Relaxed structures: Sc2S2Te

Films of Sc2S2Te with (010) faces were cut to different thicknesses. Each has the bulk's composition, and bare surfaces. Indices refer to the conventional cell of the ordered crystal (Immm). The in-plane lattice was held at the bulk's, and all atoms relaxed.

The (010) surface of Sc2S2Te (Immm), 5.1 Å film, relaxed in HSE06:
10
Lattice="12.635 0 0 0 3.9067 0 0 0 15.5254" pbc="T T F"
Te 6.317 0 6.116
S 2.661 0 6.373
S 9.974 0 6.373
Sc 4.207 1.953 6.784
Sc 8.428 1.953 6.784
Sc 2.11 0 8.742
Sc 10.525 0 8.742
S 3.656 1.953 9.152
S 8.979 1.953 9.152
Te 0 1.953 9.41

The (010) surface of Sc2S2Te (Immm), 5.1 Å film, relaxed in PBEsol:
10
Lattice="12.4042 0 0 0 3.8527 0 0 0 15.5254" pbc="T T F"
Te 6.202 0 6.064
S 2.566 0 6.388
S 9.838 0 6.388
Sc 4.123 1.926 6.767
Sc 8.282 1.926 6.767
Sc 2.08 0 8.758
Sc 10.325 0 8.758
S 3.636 1.926 9.137
S 8.768 1.926 9.137
Te 0 1.926 9.461

The (010) surface of Sc2S2Te (Immm), 5.1 Å film, relaxed in r2SCAN:
10
Lattice="12.6329 0 0 0 3.9138 0 0 0 15.5254" pbc="T T F"
Te 6.316 0 6.136
S 2.644 0 6.375
S 9.989 0 6.375
Sc 4.2 1.957 6.774
Sc 8.433 1.957 6.774
Sc 2.116 0 8.751
Sc 10.516 0 8.751
S 3.672 1.957 9.15
S 8.961 1.957 9.15
Te 0 1.957 9.39

The (010) surface of Sc2S2Te (Immm), 7.6 Å film, relaxed in HSE06:
15
Lattice="12.635 0 0 0 3.9067 0 0 0 18.0507" pbc="T T F"
Te 6.317 0 5.828
S 2.664 0 6.487
S 9.971 0 6.487
Sc 4.201 1.953 6.586
Sc 8.434 1.953 6.586
Sc 2.206 0 9.025
Sc 10.429 0 9.025
Te 0 1.953 9.025
S 3.978 1.953 9.025
S 8.657 1.953 9.025
Sc 4.201 1.953 11.465
Sc 8.434 1.953 11.465
S 2.664 0 11.563
S 9.971 0 11.563
Te 6.317 0 12.223

The (010) surface of Sc2S2Te (Immm), 7.6 Å film, relaxed in PBEsol:
15
Lattice="12.4042 0 0 0 3.8527 0 0 0 18.0507" pbc="T T F"
Te 6.202 0 5.824
S 2.573 0 6.506
S 9.831 0 6.506
Sc 4.118 1.926 6.6
Sc 8.286 1.926 6.6
Sc 2.185 0 9.025
Sc 10.219 0 9.025
Te 0 1.926 9.025
S 3.965 1.926 9.025
S 8.44 1.926 9.025
S 2.573 0 11.545
S 9.831 0 11.545
Sc 4.118 1.926 11.451
Sc 8.286 1.926 11.451
Te 6.202 0 12.227

The (010) surface of Sc2S2Te (Immm), 7.6 Å film, relaxed in r2SCAN:
15
Lattice="12.6329 0 0 0 3.9138 0 0 0 18.0507" pbc="T T F"
Te 6.316 0 5.851
S 2.65 0 6.483
S 9.983 0 6.483
Sc 4.193 1.957 6.583
Sc 8.44 1.957 6.583
Sc 2.207 0 9.025
Sc 10.426 0 9.025
Te 0 1.957 9.025
S 3.989 1.957 9.025
S 8.644 1.957 9.025
Sc 4.193 1.957 11.468
Sc 8.44 1.957 11.468
S 2.65 0 11.567
S 9.983 0 11.567
Te 6.316 0 12.199

The (010) surface of Sc2S2Te (Immm), 10.1 Å film, relaxed in HSE06:
20
Lattice="12.635 0 0 0 3.9067 0 0 0 20.5761" pbc="T T F"
Te 6.317 0 5.906
S 2.693 0 6.42
S 9.942 0 6.42
Sc 4.226 1.953 6.666
Sc 8.409 1.953 6.666
Sc 2.166 0 8.877
Sc 10.469 0 8.877
Te 0 1.953 8.863
S 3.87 1.953 9.087
S 8.765 1.953 9.087
S 2.448 0 11.489
S 10.187 0 11.489
Te 6.317 0 11.713
Sc 4.151 1.953 11.699
Sc 8.484 1.953 11.699
Sc 2.091 0 13.91
Sc 10.544 0 13.91
S 3.624 1.953 14.156
S 9.011 1.953 14.156
Te 0 1.953 14.67

The (010) surface of Sc2S2Te (Immm), 10.1 Å film, relaxed in PBEsol:
20
Lattice="12.4042 0 0 0 3.8527 0 0 0 20.5761" pbc="T T F"
Te 6.202 0 5.895
S 2.603 0 6.447
S 9.802 0 6.447
Sc 4.141 1.926 6.681
Sc 8.263 1.926 6.681
Sc 2.147 0 8.9
Sc 10.257 0 8.9
Te 0 1.926 8.881
S 3.858 1.926 9.097
S 8.547 1.926 9.097
S 2.345 0 11.48
S 10.06 0 11.48
Te 6.202 0 11.695
Sc 4.055 1.926 11.676
Sc 8.349 1.926 11.676
Sc 2.061 0 13.895
Sc 10.344 0 13.895
S 3.6 1.926 14.129
S 8.805 1.926 14.129
Te 0 1.926 14.681

The (010) surface of Sc2S2Te (Immm), 10.1 Å film, relaxed in r2SCAN:
20
Lattice="12.6329 0 0 0 3.9138 0 0 0 20.5761" pbc="T T F"
Te 6.316 0 5.933
S 2.675 0 6.415
S 9.958 0 6.415
Sc 4.216 1.957 6.658
Sc 8.417 1.957 6.658
Sc 2.168 0 8.879
Sc 10.465 0 8.879
Te 0 1.957 8.877
S 3.88 1.957 9.082
S 8.753 1.957 9.082
S 2.437 0 11.494
S 10.196 0 11.494
Te 6.316 0 11.699
Sc 4.148 1.957 11.697
Sc 8.484 1.957 11.697
Sc 2.101 0 13.919
Sc 10.532 0 13.919
S 3.641 1.957 14.161
S 8.992 1.957 14.161
Te 0 1.957 14.643

The (010) surface of Sc2S2Te (Immm), 12.6 Å film, relaxed in HSE06:
25
Lattice="12.635 0 0 0 3.9067 0 0 0 23.1014" pbc="T T F"
Te 6.317 0 5.886
S 2.66 0 6.431
S 9.975 0 6.431
Sc 4.197 1.953 6.607
Sc 8.438 1.953 6.607
Sc 2.163 0 8.928
Sc 10.472 0 8.928
Te 0 1.953 8.945
S 3.869 1.953 9.03
S 8.766 1.953 9.03
S 2.511 0 11.551
Te 6.317 0 11.551
S 10.124 0 11.551
Sc 4.168 1.953 11.551
Sc 8.467 1.953 11.551
S 3.869 1.953 14.072
S 8.766 1.953 14.072
Sc 2.163 0 14.173
Sc 10.472 0 14.173
Te 0 1.953 14.156
Sc 4.197 1.953 16.495
Sc 8.438 1.953 16.495
S 2.66 0 16.671
S 9.975 0 16.671
Te 6.317 0 17.216

The (010) surface of Sc2S2Te (Immm), 12.6 Å film, relaxed in PBEsol:
25
Lattice="12.4042 0 0 0 3.8527 0 0 0 23.1014" pbc="T T F"
Te 6.202 0 5.897
S 2.563 0 6.47
S 9.841 0 6.47
Sc 4.108 1.926 6.632
Sc 8.296 1.926 6.632
Sc 2.148 0 8.958
Sc 10.256 0 8.958
Te 0 1.926 9.008
S 3.863 1.926 9.045
S 8.541 1.926 9.045
S 2.413 0 11.551
Te 6.202 0 11.551
S 9.991 0 11.551
Sc 4.071 1.926 11.551
Sc 8.333 1.926 11.551
Sc 2.148 0 14.144
Sc 10.256 0 14.144
Te 0 1.926 14.093
S 3.863 1.926 14.057
S 8.541 1.926 14.057
Sc 4.108 1.926 16.47
Sc 8.296 1.926 16.47
S 2.563 0 16.632
S 9.841 0 16.632
Te 6.202 0 17.204

The (010) surface of Sc2S2Te (Immm), 12.6 Å film, relaxed in r2SCAN:
25
Lattice="12.6329 0 0 0 3.9138 0 0 0 23.1014" pbc="T T F"
Te 6.316 0 5.914
S 2.641 0 6.424
S 9.991 0 6.424
Sc 4.186 1.957 6.599
Sc 8.447 1.957 6.599
Sc 2.166 0 8.927
Sc 10.467 0 8.927
Te 0 1.957 8.963
S 3.88 1.957 9.024
S 8.752 1.957 9.024
S 2.502 0 11.551
Te 6.316 0 11.551
S 10.131 0 11.551
Sc 4.164 1.957 11.551
Sc 8.469 1.957 11.551
Te 0 1.957 14.138
S 3.88 1.957 14.077
S 8.752 1.957 14.077
Sc 2.166 0 14.174
Sc 10.467 0 14.174
Sc 4.186 1.957 16.503
Sc 8.447 1.957 16.503
S 2.641 0 16.678
S 9.991 0 16.678
Te 6.316 0 17.187
